Relaxed surfaces of Zn3BeTe4 (P-43m)

Miller indices refer to the conventional cell with roughly a = 6.0 Å. A slab's termination, or an adsorbate's site, needn't be the most stable one. Unless it was free, the lattice is the bulk crystal's, which may come from another functional.

A (320) slab (7 Be, 28 Te and 21 Zn atoms), relaxed in r2SCAN with the first 22 atoms held:
56
Lattice="6.0012 0 0 0 21.6375 0 0 0 27.5754" pbc="T T F"
Te 1.436 2.931 11.618
Te 4.565 13.642 11.689
Zn 3.001 4.993 12.123
Zn 0 15.812 12.123
Te 1.436 7.056 12.629
Te 4.565 17.982 12.557
Zn 3.001 9.154 12.955
Be 0 19.973 12.955
Te 1.436 11.253 13.282
Te 4.565 0.327 13.354
Zn 0 2.497 13.788
Zn 3.001 13.315 13.788
Te 4.565 4.666 14.222
Te 1.436 15.378 14.293
Be 0 6.658 14.62
Zn 3.001 17.476 14.62
Te 1.436 19.575 14.947
Te 4.565 8.649 15.018
Zn 3.001 0 15.452
Zn 0 10.819 15.452
Te 4.565 12.989 15.886
Te 1.436 2.063 15.958
Te 1.064 3.828 7.486
Te 1.378 8.006 8.147
Zn 2.891 2.382 8.247
Zn 2.505 5.755 8.495
Te 4.72 1.116 9.239
Te 1.183 12.088 9.159
Zn 2.57 9.949 9.333
Be 5.913 3.252 9.663
Te 1.343 16.264 9.859
Te 4.55 5.327 10.023
Zn 2.538 14.034 10.149
Zn 0.063 7.511 10.385
Te 4.583 9.651 10.905
Te 1.244 20.407 10.864
Zn 2.554 18.223 10.969
Zn 2.971 0.697 11.28
Be 5.999 11.666 11.261
Be 5.996 15.098 16.275
Zn 3.049 4.123 16.361
Te 1.468 6.251 16.565
Zn 5.538 19.254 16.667
Te 4.45 16.937 16.804
Zn 3.04 8.286 17.182
Be 5.56 1.735 17.408
Te 1.418 10.37 17.617
Te 4.4 21.318 17.711
Zn 2.91 12.598 17.941
Zn 5.573 5.832 18.261
Te 1.537 14.853 18.279
Te 4.447 3.542 18.526
Be 5.509 9.931 19.021
Zn 5.892 13.358 19.287
Te 4.43 7.855 19.388
Te 4.303 11.692 20.139

A (310) slab (9 Be, 36 Te and 27 Zn atoms), relaxed in r2SCAN with the first 24 atoms held:
72
Lattice="6.0012 0 0 0 18.9773 0 0 0 34.1862" pbc="T T F"
Zn 3.001 6.642 14.721
Te 4.565 11.305 14.68
Zn 3.001 16.131 14.721
Te 4.565 1.979 14.762
Te 1.436 8.581 15.588
Be 0 3.795 15.67
Zn 0 13.284 15.67
Te 1.436 17.988 15.751
Zn 3.001 0.949 16.619
Te 4.565 5.612 16.578
Zn 3.001 10.438 16.619
Te 4.565 15.263 16.659
Te 1.436 2.887 17.486
Zn 0 7.591 17.568
Te 1.436 12.295 17.649
Be 0 17.08 17.568
Zn 3.001 4.744 18.516
Zn 3.001 14.233 18.516
Te 4.565 18.896 18.476
Te 4.565 9.57 18.557
Te 1.436 16.171 19.384
Zn 0 1.898 19.465
Te 1.436 6.601 19.547
Be 0 11.386 19.465
Te 1.031 2.962 8.038
Zn 2.861 1.378 8.38
Te 4.689 18.875 9.014
Zn 2.493 4.541 9.534
Te 1.386 6.805 9.77
Te 1.169 16.211 9.923
Be 5.891 1.847 9.993
Zn 2.991 14.631 10.278
Te 4.523 3.722 10.906
Te 4.821 13.167 10.924
Zn 2.943 17.972 10.882
Zn 2.614 8.352 11.422
Te 1.421 0.999 11.781
Zn 0.037 5.765 11.785
Te 1.306 10.485 11.854
Be 5.996 15.157 11.896
Zn 3.043 12.253 12.747
Te 4.532 16.993 12.777
Zn 2.966 2.849 12.872
Te 4.617 7.69 12.885
Te 1.478 14.255 13.684
Te 1.403 4.724 13.83
Be 0.069 9.576 13.759
Zn 5.985 18.96 13.768
Te 4.528 13.167 20.394
Zn 2.981 18.049 20.416
Te 4.582 3.879 20.477
Zn 3.116 8.417 20.478
Te 1.486 10.448 21.219
Zn 5.957 15.166 21.298
Be 0.05 5.746 21.393
Te 1.416 0.926 21.453
Zn 2.99 2.893 22.37
Te 4.527 7.381 22.434
Zn 3.008 12.241 22.383
Te 4.523 17.11 22.359
Zn 5.616 9.655 22.793
Te 1.628 5.042 23.233
Be 5.949 18.97 23.241
Te 1.372 14.161 23.303
Zn 5.974 3.39 23.907
Zn 2.87 16.171 24.232
Te 4.368 1.601 24.32
Te 4.421 11.285 24.399
Be 5.48 13.381 24.571
Te 1.494 18.271 25.127
Zn 5.854 16.577 25.748
Te 4.26 14.763 26.133
